Relaxed structures from a DFT study of an adlayer of HCOO on Mo(321)

They can include metastable forms and reference structures, such as a clean host or a free molecule. Learned potentials proposed many of the starting structures, and made any amorphous part.

A slab (CHMo66O2), relaxed in rev-vdW-DF2 with the first 30 atoms held:
70
Lattice="9.9571 0 0 -1.9914 11.1768 0 0 0 25" pbc="T T F"
Mo 0 0 6
Mo 7.966 1.863 6
Mo 5.974 3.726 6
Mo 3.983 5.588 6
Mo 1.991 7.451 6
Mo 0 9.314 6
Mo 2.987 0.532 6.841
Mo 0.996 2.395 6.841
Mo 8.961 4.258 6.841
Mo 6.97 6.121 6.841
Mo 4.978 7.983 6.841
Mo 2.987 9.846 6.841
Mo 5.974 1.065 7.683
Mo 3.983 2.927 7.683
Mo 1.991 4.79 7.683
Mo 0 6.653 7.683
Mo 7.966 8.516 7.683
Mo 5.974 10.379 7.683
Mo 8.961 1.597 8.525
Mo 6.97 3.46 8.525
Mo 4.978 5.322 8.525
Mo 2.987 7.185 8.525
Mo 0.996 9.048 8.525
Mo -0.996 10.911 8.525
Mo 3.983 0.266 9.366
Mo 1.991 2.129 9.366
Mo 0 3.992 9.366
Mo 7.966 5.854 9.366
Mo 5.974 7.717 9.366
Mo 3.983 9.58 9.366
Mo 6.984 0.789 10.221
Mo 4.999 2.652 10.214
Mo 3.009 4.526 10.209
Mo 1.02 6.384 10.218
Mo -0.97 8.246 10.216
Mo 6.994 10.106 10.216
Mo 0.034 1.3 11.065
Mo 8.006 3.16 11.072
Mo 6.015 5.021 11.069
Mo 4.024 6.892 11.067
Mo 2.038 8.762 11.072
Mo 0.046 10.622 11.069
Mo 2.996 1.859 11.838
Mo 5.002 0 11.92
Mo 1.03 3.709 11.898
Mo -0.959 5.569 11.902
Mo 7.009 7.429 11.901
Mo 5.013 9.302 11.904
Mo 7.979 0.501 12.787
Mo 5.974 2.352 12.793
Mo 4.005 4.218 12.759
Mo 2.018 6.103 12.769
Mo 0.038 7.969 12.769
Mo 8.002 9.826 12.769
Mo 0.985 1.091 13.459
Mo 8.921 2.952 13.477
Mo 6.936 4.8 13.476
Mo 4.951 6.665 13.472
Mo 2.981 8.554 13.482
Mo 1.006 10.44 13.475
Mo 1.983 3.427 14.204
Mo -0.031 5.304 14.217
Mo 7.958 7.145 14.219
Mo 5.973 9.005 14.223
Mo 3.97 1.613 14.318
Mo 4.036 10.838 14.341
O 5.941 0.104 16.388
O 4.277 1.614 16.389
C 5.175 0.929 16.969
H 5.294 1.061 18.058

A slab (CHMo66O2), relaxed in rev-vdW-DF2 with the first 30 atoms held:
70
Lattice="9.9571 0 0 -1.9914 11.1768 0 0 0 25" pbc="T T F"
Mo 0 0 6
Mo 7.966 1.863 6
Mo 5.974 3.726 6
Mo 3.983 5.588 6
Mo 1.991 7.451 6
Mo 0 9.314 6
Mo 2.987 0.532 6.841
Mo 0.996 2.395 6.841
Mo 8.961 4.258 6.841
Mo 6.97 6.121 6.841
Mo 4.978 7.983 6.841
Mo 2.987 9.846 6.841
Mo 5.974 1.065 7.683
Mo 3.983 2.927 7.683
Mo 1.991 4.79 7.683
Mo 0 6.653 7.683
Mo 7.966 8.516 7.683
Mo 5.974 10.379 7.683
Mo 8.961 1.597 8.525
Mo 6.97 3.46 8.525
Mo 4.978 5.322 8.525
Mo 2.987 7.185 8.525
Mo 0.996 9.048 8.525
Mo -0.996 10.911 8.525
Mo 3.983 0.266 9.366
Mo 1.991 2.129 9.366
Mo 0 3.992 9.366
Mo 7.966 5.854 9.366
Mo 5.974 7.717 9.366
Mo 3.983 9.58 9.366
Mo 6.987 0.781 10.225
Mo 5.003 2.658 10.219
Mo 3.013 4.523 10.211
Mo 1.016 6.381 10.216
Mo -0.982 8.244 10.209
Mo 6.988 10.104 10.215
Mo 2.014 8.765 11.021
Mo 0.04 1.306 11.067
Mo 7.997 3.165 11.071
Mo 6.007 5.043 11.081
Mo 4.025 6.91 11.102
Mo 0.042 10.626 11.062
Mo 3.039 1.859 11.904
Mo 1.037 3.694 11.895
Mo -0.963 5.559 11.902
Mo 7.009 7.425 11.902
Mo 5.009 9.294 11.938
Mo 3.002 11.156 11.889
Mo 1.992 6.092 12.717
Mo 0.036 7.973 12.745
Mo 7.968 0.506 12.781
Mo 6.007 2.363 12.781
Mo 4.011 4.273 12.784
Mo 8.031 9.838 12.763
Mo 0.963 1.114 13.489
Mo 8.933 2.922 13.477
Mo 6.944 4.838 13.495
Mo 2.902 8.558 13.521
Mo 0.986 10.436 13.465
Mo 4.972 6.675 13.587
Mo 4.007 1.567 14.234
Mo 1.967 3.441 14.214
Mo -0.012 5.28 14.199
Mo 7.992 7.184 14.233
Mo 6.131 9.012 14.226
Mo 3.962 10.913 14.325
O 3.779 7.582 15.215
C 3.655 8.862 15.683
O 4.8 9.624 15.822
H 2.965 8.948 16.532

A slab (C3H3Mo66O6), relaxed in rev-vdW-DF2 with the first 30 atoms held:
78
Lattice="9.9571 0 0 -1.9914 11.1768 0 0 0 25" pbc="T T F"
Mo 0 0 6
Mo 7.966 1.863 6
Mo 5.974 3.726 6
Mo 3.983 5.588 6
Mo 1.991 7.451 6
Mo 0 9.314 6
Mo 2.987 0.532 6.841
Mo 0.996 2.395 6.841
Mo 8.961 4.258 6.841
Mo 6.97 6.121 6.841
Mo 4.978 7.983 6.841
Mo 2.987 9.846 6.841
Mo 5.974 1.065 7.683
Mo 3.983 2.927 7.683
Mo 1.991 4.79 7.683
Mo 0 6.653 7.683
Mo 7.966 8.516 7.683
Mo 5.974 10.379 7.683
Mo 8.961 1.597 8.525
Mo 6.97 3.46 8.525
Mo 4.978 5.322 8.525
Mo 2.987 7.185 8.525
Mo 0.996 9.048 8.525
Mo -0.996 10.911 8.525
Mo 3.983 0.266 9.366
Mo 1.991 2.129 9.366
Mo 0 3.992 9.366
Mo 7.966 5.854 9.366
Mo 5.974 7.717 9.366
Mo 3.983 9.58 9.366
Mo 6.995 0.801 10.214
Mo 4.996 2.672 10.214
Mo 3.012 4.527 10.214
Mo 1.013 6.397 10.214
Mo -0.971 8.252 10.214
Mo 6.988 10.123 10.214
Mo 0.048 1.305 11.066
Mo 8.008 3.164 11.064
Mo 6.022 5.031 11.066
Mo 4.025 6.89 11.064
Mo 2.039 8.756 11.066
Mo 0.042 10.616 11.064
Mo 4.982 0.011 11.828
Mo 0.999 3.737 11.828
Mo 6.974 7.462 11.828
Mo 3.006 1.872 11.909
Mo -0.977 5.598 11.909
Mo 4.997 9.323 11.909
Mo 7.97 0.487 12.782
Mo 5.991 2.345 12.769
Mo 3.987 4.212 12.782
Mo 2.008 6.071 12.769
Mo 0.004 7.938 12.782
Mo 7.982 9.797 12.769
Mo 0.997 1.123 13.459
Mo 8.974 2.958 13.45
Mo 6.972 4.848 13.459
Mo 4.991 6.684 13.45
Mo 2.989 8.574 13.459
Mo 1.008 10.409 13.451
Mo 4.077 1.488 14.327
Mo 1.965 3.483 14.332
Mo 0.095 5.213 14.327
Mo 7.939 7.209 14.332
Mo 6.069 8.939 14.327
Mo 3.956 10.935 14.332
O 3.992 1.944 16.366
O 2.318 3.444 16.387
O 0.01 5.669 16.366
O 8.293 7.17 16.388
O 5.984 9.394 16.366
O 4.31 10.896 16.387
C 3.226 2.761 16.954
C -0.756 6.487 16.954
C 5.218 10.212 16.954
H 3.353 2.889 18.044
H -0.628 6.615 18.043
H 5.345 10.34 18.043

A slab (C3H3Mo66O6), relaxed in rev-vdW-DF2 with the first 30 atoms held:
78
Lattice="9.9571 0 0 -1.9914 11.1768 0 0 0 25" pbc="T T F"
Mo 0 0 6
Mo 7.966 1.863 6
Mo 5.974 3.726 6
Mo 3.983 5.588 6
Mo 1.991 7.451 6
Mo 0 9.314 6
Mo 2.987 0.532 6.841
Mo 0.996 2.395 6.841
Mo 8.961 4.258 6.841
Mo 6.97 6.121 6.841
Mo 4.978 7.983 6.841
Mo 2.987 9.846 6.841
Mo 5.974 1.065 7.683
Mo 3.983 2.927 7.683
Mo 1.991 4.79 7.683
Mo 0 6.653 7.683
Mo 7.966 8.516 7.683
Mo 5.974 10.379 7.683
Mo 8.961 1.597 8.525
Mo 6.97 3.46 8.525
Mo 4.978 5.322 8.525
Mo 2.987 7.185 8.525
Mo 0.996 9.048 8.525
Mo -0.996 10.911 8.525
Mo 3.983 0.266 9.366
Mo 1.991 2.129 9.366
Mo 0 3.992 9.366
Mo 7.966 5.854 9.366
Mo 5.974 7.717 9.366
Mo 3.983 9.58 9.366
Mo 6.991 0.809 10.208
Mo 5.001 2.658 10.227
Mo 3.01 4.529 10.224
Mo 1.024 6.391 10.207
Mo -0.986 8.256 10.211
Mo 6.984 10.114 10.207
Mo 0.028 10.624 11.018
Mo 0.05 1.313 11.061
Mo 8.016 3.176 11.059
Mo 6.008 5.036 11.066
Mo 4.025 6.906 11.081
Mo 2.025 8.766 11.094
Mo -0.99 5.586 11.821
Mo 4.984 9.313 11.828
Mo 2.996 1.854 11.876
Mo 1.032 3.751 11.92
Mo 6.981 7.458 11.912
Mo 3.013 11.166 11.921
Mo 8.036 0.507 12.741
Mo -0.016 7.91 12.72
Mo 5.991 2.365 12.766
Mo 4.009 4.209 12.791
Mo 2 6.101 12.798
Mo 7.978 9.815 12.757
Mo 1.005 1.128 13.452
Mo 8.977 3.009 13.47
Mo 6.99 4.813 13.452
Mo 4.987 6.737 13.479
Mo 3.013 8.537 13.541
Mo 0.907 10.403 13.514
Mo 4.172 10.849 14.218
Mo 3.948 1.564 14.315
Mo -0.012 5.342 14.342
Mo 8.055 7.068 14.308
Mo 6.002 9.118 14.344
Mo 2.112 3.37 14.363
O 1.801 9.428 15.189
C 1.687 10.708 15.667
O 4.839 0.283 15.796
O 8.032 7.554 16.348
O 2.06 3.863 16.402
O 0.374 5.349 16.385
O 6.419 9.117 16.389
H 1.024 10.786 16.538
C 7.307 8.399 16.946
C 1.285 4.687 16.971
H 7.453 8.523 18.033
H 1.406 4.84 18.057

A slab (C3H3Mo66O6), relaxed in rev-vdW-DF2 with the first 30 atoms held:
78
Lattice="9.9571 0 0 -1.9914 11.1768 0 0 0 25" pbc="T T F"
Mo 0 0 6
Mo 7.966 1.863 6
Mo 5.974 3.726 6
Mo 3.983 5.588 6
Mo 1.991 7.451 6
Mo 0 9.314 6
Mo 2.987 0.532 6.841
Mo 0.996 2.395 6.841
Mo 8.961 4.258 6.841
Mo 6.97 6.121 6.841
Mo 4.978 7.983 6.841
Mo 2.987 9.846 6.841
Mo 5.974 1.065 7.683
Mo 3.983 2.927 7.683
Mo 1.991 4.79 7.683
Mo 0 6.653 7.683
Mo 7.966 8.516 7.683
Mo 5.974 10.379 7.683
Mo 8.961 1.597 8.525
Mo 6.97 3.46 8.525
Mo 4.978 5.322 8.525
Mo 2.987 7.185 8.525
Mo 0.996 9.048 8.525
Mo -0.996 10.911 8.525
Mo 3.983 0.266 9.366
Mo 1.991 2.129 9.366
Mo 0 3.992 9.366
Mo 7.966 5.854 9.366
Mo 5.974 7.717 9.366
Mo 3.983 9.58 9.366
Mo 6.984 0.805 10.201
Mo 4.99 2.656 10.218
Mo 3.012 4.527 10.217
Mo 1.021 6.386 10.222
Mo -0.981 8.251 10.222
Mo 6.988 10.116 10.196
Mo 7.997 3.181 11.018
Mo 0.024 10.636 11.032
Mo 0.046 1.327 11.089
Mo 6.015 5.045 11.063
Mo 4.025 6.914 11.077
Mo 2.017 8.774 11.098
Mo 4.987 9.298 11.822
Mo 3 1.84 11.889
Mo 1.036 3.731 11.936
Mo -0.988 5.57 11.869
Mo 6.998 7.473 11.918
Mo 3.016 11.158 11.917
Mo 8.007 0.484 12.691
Mo 5.996 2.372 12.745
Mo -0.008 7.913 12.743
Mo 4.06 4.239 12.763
Mo 2.01 6.124 12.783
Mo 7.987 9.842 12.771
Mo 0.997 1.115 13.542
Mo 8.871 2.971 13.533
Mo 6.977 4.848 13.455
Mo 4.999 6.75 13.489
Mo 0.91 10.433 13.531
Mo 3.014 8.534 13.553
Mo 2.202 3.427 14.245
Mo 4.177 10.847 14.205
Mo 4.024 1.607 14.308
Mo -0.029 5.292 14.319
Mo 8.069 7.099 14.345
Mo 6.014 9.118 14.342
O -0.187 2.009 15.206
O 1.829 9.442 15.196
C -0.306 3.288 15.689
C 1.72 10.725 15.665
O 4.866 0.298 15.807
O 0.851 4.042 15.817
O 8.054 7.607 16.383
O 6.428 9.158 16.387
H 1.037 10.814 16.521
H 8.986 3.361 16.559
C 7.32 8.461 16.963
H 7.462 8.61 18.047

A slab (C3H3Mo66O6), relaxed in rev-vdW-DF2 with the first 30 atoms held:
78
Lattice="9.9571 0 0 -1.9914 11.1768 0 0 0 25" pbc="T T F"
Mo 0 0 6
Mo 7.966 1.863 6
Mo 5.974 3.726 6
Mo 3.983 5.588 6
Mo 1.991 7.451 6
Mo 0 9.314 6
Mo 2.987 0.532 6.841
Mo 0.996 2.395 6.841
Mo 8.961 4.258 6.841
Mo 6.97 6.121 6.841
Mo 4.978 7.983 6.841
Mo 2.987 9.846 6.841
Mo 5.974 1.065 7.683
Mo 3.983 2.927 7.683
Mo 1.991 4.79 7.683
Mo 0 6.653 7.683
Mo 7.966 8.516 7.683
Mo 5.974 10.379 7.683
Mo 8.961 1.597 8.525
Mo 6.97 3.46 8.525
Mo 4.978 5.322 8.525
Mo 2.987 7.185 8.525
Mo 0.996 9.048 8.525
Mo -0.996 10.911 8.525
Mo 3.983 0.266 9.366
Mo 1.991 2.129 9.366
Mo 0 3.992 9.366
Mo 7.966 5.854 9.366
Mo 5.974 7.717 9.366
Mo 3.983 9.58 9.366
Mo 6.99 0.8 10.204
Mo 4.993 2.659 10.23
Mo 3.001 4.527 10.215
Mo 1.019 6.39 10.206
Mo -0.968 8.262 10.205
Mo 6.976 10.117 10.202
Mo 0.03 10.628 11.032
Mo 0.045 1.31 11.084
Mo 8.009 3.173 11.071
Mo 6.001 5.026 11.056
Mo 4.035 6.895 11.061
Mo 2.045 8.768 11.093
Mo -0.982 5.588 11.817
Mo 4.988 0.019 11.907
Mo 2.986 1.863 11.864
Mo 1.017 3.723 11.925
Mo 6.996 7.423 11.879
Mo 5.003 9.328 11.939
Mo 7.98 0.53 12.735
Mo 0.021 7.943 12.732
Mo 8.01 9.768 12.726
Mo 5.959 2.365 12.765
Mo 3.986 4.231 12.79
Mo 2.002 6.104 12.776
Mo 0.973 1.055 13.5
Mo 8.955 3.06 13.524
Mo 6.967 4.792 13.451
Mo 4.966 6.696 13.485
Mo 3.018 8.456 13.497
Mo 1 10.437 13.529
Mo 7.976 7.131 14.195
Mo 3.911 1.655 14.334
Mo 2.075 3.411 14.343
Mo -0.029 5.365 14.321
Mo 6.095 9.079 14.262
Mo 4.08 10.963 14.401
O 8.944 1.2 14.615
O 2.392 9.662 15.165
C 7.793 0.688 15.322
O 5.834 10.554 15.744
C 1.74 10.823 15.666
O 4.693 0.613 15.953
H 7.549 1.398 16.132
O 2.03 3.926 16.383
O 0.34 5.408 16.38
H 1.064 10.605 16.504
C 1.255 4.744 16.96
H 1.379 4.89 18.047

A slab (C4H4Mo66O8), relaxed in rev-vdW-DF2 with the first 30 atoms held:
82
Lattice="9.9571 0 0 -1.9914 11.1768 0 0 0 25" pbc="T T F"
Mo 0 0 6
Mo 7.966 1.863 6
Mo 5.974 3.726 6
Mo 3.983 5.588 6
Mo 1.991 7.451 6
Mo 0 9.314 6
Mo 2.987 0.532 6.841
Mo 0.996 2.395 6.841
Mo 8.961 4.258 6.841
Mo 6.97 6.121 6.841
Mo 4.978 7.983 6.841
Mo 2.987 9.846 6.841
Mo 5.974 1.065 7.683
Mo 3.983 2.927 7.683
Mo 1.991 4.79 7.683
Mo 0 6.653 7.683
Mo 7.966 8.516 7.683
Mo 5.974 10.379 7.683
Mo 8.961 1.597 8.525
Mo 6.97 3.46 8.525
Mo 4.978 5.322 8.525
Mo 2.987 7.185 8.525
Mo 0.996 9.048 8.525
Mo -0.996 10.911 8.525
Mo 3.983 0.266 9.366
Mo 1.991 2.129 9.366
Mo 0 3.992 9.366
Mo 7.966 5.854 9.366
Mo 5.974 7.717 9.366
Mo 3.983 9.58 9.366
Mo 6.991 0.798 10.22
Mo 5.004 2.663 10.229
Mo 3 4.524 10.216
Mo 1.012 6.387 10.195
Mo -0.975 8.26 10.195
Mo 6.965 10.109 10.206
Mo 4.012 6.909 11.013
Mo 0.022 10.629 11.004
Mo 0.039 1.308 11.076
Mo 8.009 3.19 11.081
Mo 6.001 5.043 11.089
Mo 2.043 8.773 11.079
Mo 3 1.843 11.84
Mo -0.982 5.588 11.81
Mo 5.005 0.014 11.918
Mo 1.022 3.711 11.924
Mo 6.99 7.424 11.903
Mo 4.986 9.324 11.943
Mo 7.999 0.525 12.75
Mo 3.969 4.199 12.745
Mo 2.023 6.109 12.745
Mo 0.079 7.945 12.719
Mo 7.996 9.744 12.728
Mo 5.968 2.377 12.781
Mo 0.987 1.02 13.523
Mo 8.976 3.088 13.524
Mo 7.013 4.805 13.547
Mo 4.917 6.726 13.521
Mo 2.977 8.497 13.526
Mo 0.901 10.454 13.508
Mo 8.159 7.126 14.211
Mo 3.93 1.566 14.323
Mo 2.107 3.357 14.307
Mo 0.042 5.398 14.341
Mo 6.128 9.11 14.327
Mo 4.201 10.957 14.437
O 9.018 1.234 14.61
O 5.802 5.717 15.186
C 7.877 0.749 15.347
O 2.809 9.53 15.307
C 1.869 10.585 15.579
C 5.73 6.999 15.663
O 6.9 7.706 15.827
O 5.918 10.641 15.818
O 4.669 0.537 15.918
H 7.628 1.496 16.121
O 2.157 3.915 16.339
O 0.527 5.461 16.369
H 1.194 10.314 16.409
H 5.027 7.116 16.5
C 1.435 4.77 16.928
H 1.601 4.929 18.007

A slab (C4H4Mo66O8), relaxed in rev-vdW-DF2 with the first 30 atoms held:
82
Lattice="9.9571 0 0 -1.9914 11.1768 0 0 0 25" pbc="T T F"
Mo 0 0 6
Mo 7.966 1.863 6
Mo 5.974 3.726 6
Mo 3.983 5.588 6
Mo 1.991 7.451 6
Mo 0 9.314 6
Mo 2.987 0.532 6.841
Mo 0.996 2.395 6.841
Mo 8.961 4.258 6.841
Mo 6.97 6.121 6.841
Mo 4.978 7.983 6.841
Mo 2.987 9.846 6.841
Mo 5.974 1.065 7.683
Mo 3.983 2.927 7.683
Mo 1.991 4.79 7.683
Mo 0 6.653 7.683
Mo 7.966 8.516 7.683
Mo 5.974 10.379 7.683
Mo 8.961 1.597 8.525
Mo 6.97 3.46 8.525
Mo 4.978 5.322 8.525
Mo 2.987 7.185 8.525
Mo 0.996 9.048 8.525
Mo -0.996 10.911 8.525
Mo 3.983 0.266 9.366
Mo 1.991 2.129 9.366
Mo 0 3.992 9.366
Mo 7.966 5.854 9.366
Mo 5.974 7.717 9.366
Mo 3.983 9.58 9.366
Mo 6.995 0.793 10.213
Mo 4.999 2.668 10.213
Mo 3.012 4.53 10.209
Mo 1.013 6.397 10.211
Mo -0.974 8.253 10.211
Mo 6.99 10.122 10.211
Mo 2.037 8.761 11.043
Mo 0.051 1.304 11.063
Mo 8.006 3.166 11.058
Mo 6.014 5.052 11.071
Mo 4.019 6.907 11.088
Mo 0.05 10.614 11.06
Mo 0.998 3.727 11.82
Mo 6.985 7.462 11.823
Mo 3.004 11.168 11.837
Mo 3.016 1.87 11.903
Mo -0.98 5.594 11.897
Mo 5.002 9.293 11.934
Mo 1.991 6.069 12.726
Mo 7.978 0.486 12.775
Mo 5.998 2.35 12.763
Mo 3.988 4.218 12.761
Mo 0.004 7.942 12.758
Mo 8 9.809 12.766
Mo 8.979 2.951 13.449
Mo 1.031 10.408 13.443
Mo 1.006 1.132 13.459
Mo 6.987 4.861 13.456
Mo 5.003 6.639 13.569
Mo 2.966 8.58 13.573
Mo 4.086 1.507 14.321
Mo 1.976 3.478 14.316
Mo 0.098 5.218 14.306
Mo 7.997 7.225 14.322
Mo 6.13 8.964 14.306
Mo 3.987 10.975 14.326
O 4.423 6.436 15.61
O 2.74 7.928 15.591
C 3.462 7.053 16.158
O 4.062 2.048 16.342
O 0.119 5.75 16.333
O 2.422 3.588 16.354
O 8.409 7.259 16.37
O 5.976 9.366 16.361
O 4.304 10.87 16.386
C 3.34 2.914 16.917
C -0.613 6.601 16.919
C 5.192 10.164 16.954
H 3.231 6.805 17.21
H 3.518 3.096 17.991
H -0.427 6.781 17.993
H 5.287 10.254 18.05

A slab (C4H4Mo66O8), relaxed in rev-vdW-DF2 with the first 30 atoms held:
82
Lattice="9.9571 0 0 -1.9914 11.1768 0 0 0 25" pbc="T T F"
Mo 0 0 6
Mo 7.966 1.863 6
Mo 5.974 3.726 6
Mo 3.983 5.588 6
Mo 1.991 7.451 6
Mo 0 9.314 6
Mo 2.987 0.532 6.841
Mo 0.996 2.395 6.841
Mo 8.961 4.258 6.841
Mo 6.97 6.121 6.841
Mo 4.978 7.983 6.841
Mo 2.987 9.846 6.841
Mo 5.974 1.065 7.683
Mo 3.983 2.927 7.683
Mo 1.991 4.79 7.683
Mo 0 6.653 7.683
Mo 7.966 8.516 7.683
Mo 5.974 10.379 7.683
Mo 8.961 1.597 8.525
Mo 6.97 3.46 8.525
Mo 4.978 5.322 8.525
Mo 2.987 7.185 8.525
Mo 0.996 9.048 8.525
Mo -0.996 10.911 8.525
Mo 3.983 0.266 9.366
Mo 1.991 2.129 9.366
Mo 0 3.992 9.366
Mo 7.966 5.854 9.366
Mo 5.974 7.717 9.366
Mo 3.983 9.58 9.366
Mo 6.99 0.811 10.206
Mo 4.999 2.659 10.221
Mo 3.011 4.527 10.222
Mo 1.024 6.382 10.208
Mo -0.984 8.252 10.211
Mo 6.984 10.119 10.203
Mo 8.017 3.182 11.04
Mo 0.019 10.645 11.018
Mo 0.047 1.33 11.081
Mo 6.016 5.032 11.063
Mo 4.028 6.905 11.078
Mo 2.026 8.766 11.087
Mo -0.978 5.567 11.831
Mo 4.981 9.305 11.82
Mo 3.01 1.852 11.878
Mo 1.039 3.718 11.946
Mo 6.988 7.456 11.907
Mo 3.014 11.164 11.909
Mo 8.025 0.505 12.706
Mo -0.012 7.918 12.713
Mo 7.976 9.82 12.74
Mo 5.99 2.365 12.753
Mo 4.029 4.227 12.789
Mo 2.004 6.1 12.794
Mo 7.008 4.811 13.447
Mo 4.995 6.747 13.482
Mo 3.02 8.534 13.543
Mo 0.919 10.419 13.487
Mo 1.004 1.064 13.568
Mo 8.952 3.014 13.584
Mo 4.174 10.845 14.205
Mo 4.032 1.613 14.305
Mo 2.176 3.4 14.332
Mo 0.013 5.386 14.333
Mo 8.062 7.091 14.3
Mo 6.003 9.123 14.336
O 1.801 9.425 15.174
O 0.478 0.893 15.629
O 8.739 2.371 15.61
C 1.677 10.709 15.629
O 4.823 0.283 15.791
C 9.477 1.515 16.182
O 8.097 7.658 16.321
O 2.033 3.816 16.395
O 0.358 5.316 16.383
O 6.511 9.25 16.36
H 0.965 10.813 16.46
C 7.42 8.549 16.907
C 1.242 4.621 16.97
H 9.271 1.293 17.244
H 7.629 8.733 17.976
H 1.327 4.729 18.066

A slab (C4H4Mo66O8), relaxed in rev-vdW-DF2 with the first 30 atoms held:
82
Lattice="9.9571 0 0 -1.9914 11.1768 0 0 0 25" pbc="T T F"
Mo 0 0 6
Mo 7.966 1.863 6
Mo 5.974 3.726 6
Mo 3.983 5.588 6
Mo 1.991 7.451 6
Mo 0 9.314 6
Mo 2.987 0.532 6.841
Mo 0.996 2.395 6.841
Mo 8.961 4.258 6.841
Mo 6.97 6.121 6.841
Mo 4.978 7.983 6.841
Mo 2.987 9.846 6.841
Mo 5.974 1.065 7.683
Mo 3.983 2.927 7.683
Mo 1.991 4.79 7.683
Mo 0 6.653 7.683
Mo 7.966 8.516 7.683
Mo 5.974 10.379 7.683
Mo 8.961 1.597 8.525
Mo 6.97 3.46 8.525
Mo 4.978 5.322 8.525
Mo 2.987 7.185 8.525
Mo 0.996 9.048 8.525
Mo -0.996 10.911 8.525
Mo 3.983 0.266 9.366
Mo 1.991 2.129 9.366
Mo 0 3.992 9.366
Mo 7.966 5.854 9.366
Mo 5.974 7.717 9.366
Mo 3.983 9.58 9.366
Mo 6.993 0.802 10.212
Mo 4.996 2.67 10.212
Mo 3.016 4.526 10.21
Mo 1.015 6.389 10.211
Mo -0.97 8.25 10.213
Mo 6.989 10.125 10.209
Mo 8.006 3.167 11.044
Mo 0.04 1.319 11.081
Mo 6.032 5.028 11.063
Mo 4.029 6.89 11.062
Mo 2.038 8.759 11.059
Mo 0.033 10.636 11.069
Mo 4.978 0.006 11.824
Mo 6.982 7.46 11.827
Mo 3.019 1.871 11.904
Mo 1.009 3.707 11.853
Mo -0.962 5.575 11.91
Mo 5.002 9.316 11.899
Mo 7.961 0.486 12.745
Mo 5.994 2.347 12.753
Mo 4.008 4.223 12.778
Mo 2.018 6.078 12.758
Mo 0.01 7.941 12.774
Mo 7.985 9.803 12.756
Mo 4.997 6.692 13.449
Mo 1.016 10.417 13.447
Mo 6.987 4.844 13.45
Mo 2.993 8.57 13.457
Mo 1.01 1.078 13.567
Mo 8.961 2.965 13.554
Mo 4.106 1.511 14.325
Mo 2.054 3.518 14.287
Mo 0.117 5.257 14.315
Mo 7.953 7.21 14.319
Mo 6.068 8.952 14.317
Mo 3.964 10.915 14.307
O 0.498 0.941 15.633
O 8.743 2.402 15.607
C 9.509 1.578 16.188
O 6.021 9.455 16.346
O 3.952 1.927 16.366
O 2.29 3.443 16.375
O 0.015 5.687 16.358
O 8.268 7.152 16.387
O 4.343 10.953 16.365
C 5.245 10.265 16.934
C 3.163 2.725 16.952
C -0.781 6.471 16.953
H 9.342 1.4 17.266
H -0.678 6.57 18.048
H 5.36 10.38 18.026
H 3.243 2.803 18.05

A slab (C6H6Mo66O12), relaxed in rev-vdW-DF2 with the first 30 atoms held:
90
Lattice="9.9571 0 0 -1.9914 11.1768 0 0 0 25" pbc="T T F"
Mo 0 0 6
Mo 7.966 1.863 6
Mo 5.974 3.726 6
Mo 3.983 5.588 6
Mo 1.991 7.451 6
Mo 0 9.314 6
Mo 2.987 0.532 6.841
Mo 0.996 2.395 6.841
Mo 8.961 4.258 6.841
Mo 6.97 6.121 6.841
Mo 4.978 7.983 6.841
Mo 2.987 9.846 6.841
Mo 5.974 1.065 7.683
Mo 3.983 2.927 7.683
Mo 1.991 4.79 7.683
Mo 0 6.653 7.683
Mo 7.966 8.516 7.683
Mo 5.974 10.379 7.683
Mo 8.961 1.597 8.525
Mo 6.97 3.46 8.525
Mo 4.978 5.322 8.525
Mo 2.987 7.185 8.525
Mo 0.996 9.048 8.525
Mo -0.996 10.911 8.525
Mo 3.983 0.266 9.366
Mo 1.991 2.129 9.366
Mo 0 3.992 9.366
Mo 7.966 5.854 9.366
Mo 5.974 7.717 9.366
Mo 3.983 9.58 9.366
Mo 6.993 0.799 10.207
Mo 4.999 2.669 10.207
Mo 3.01 4.525 10.207
Mo 1.017 6.394 10.207
Mo -0.973 8.25 10.207
Mo 6.991 10.12 10.207
Mo 0.042 1.329 11.048
Mo 6.016 5.054 11.048
Mo 2.034 8.78 11.048
Mo 8.008 3.182 11.075
Mo 4.025 6.907 11.075
Mo 0.043 10.633 11.075
Mo 1.02 3.708 11.823
Mo 6.994 7.434 11.823
Mo 3.011 11.16 11.823
Mo 3.018 1.838 11.913
Mo -0.965 5.563 11.913
Mo 5.009 9.289 11.913
Mo 7.977 0.496 12.739
Mo 5.992 2.358 12.725
Mo 3.995 4.222 12.739
Mo 2.009 6.084 12.725
Mo 0.012 7.947 12.739
Mo 7.983 9.81 12.725
Mo 1 1.149 13.567
Mo 9.01 2.912 13.554
Mo 6.974 4.875 13.567
Mo 5.027 6.637 13.554
Mo 2.991 8.6 13.567
Mo 1.045 10.363 13.554
Mo 4.144 1.534 14.281
Mo 2.067 3.53 14.301
Mo 0.161 5.26 14.281
Mo 8.042 7.256 14.301
Mo 6.135 8.986 14.281
Mo 4.059 10.981 14.301
O 0.781 0.503 15.588
O 8.458 2.755 15.606
O 6.755 4.228 15.587
O 4.475 6.481 15.606
O 2.772 7.953 15.587
O 0.493 10.207 15.606
C 7.492 3.366 16.153
C 3.509 7.091 16.153
C -0.473 10.818 16.153
O 4.157 2.094 16.311
O 2.539 3.658 16.338
O 0.174 5.819 16.311
O 8.513 7.383 16.338
O 6.148 9.545 16.311
O 4.53 11.109 16.338
C 3.468 2.988 16.884
C -0.515 6.714 16.884
C 5.46 10.439 16.884
H 7.273 3.125 17.209
H 3.29 6.85 17.209
H -0.692 10.577 17.21
H 3.69 3.2 17.946
H -0.293 6.926 17.945
H 5.681 10.652 17.945
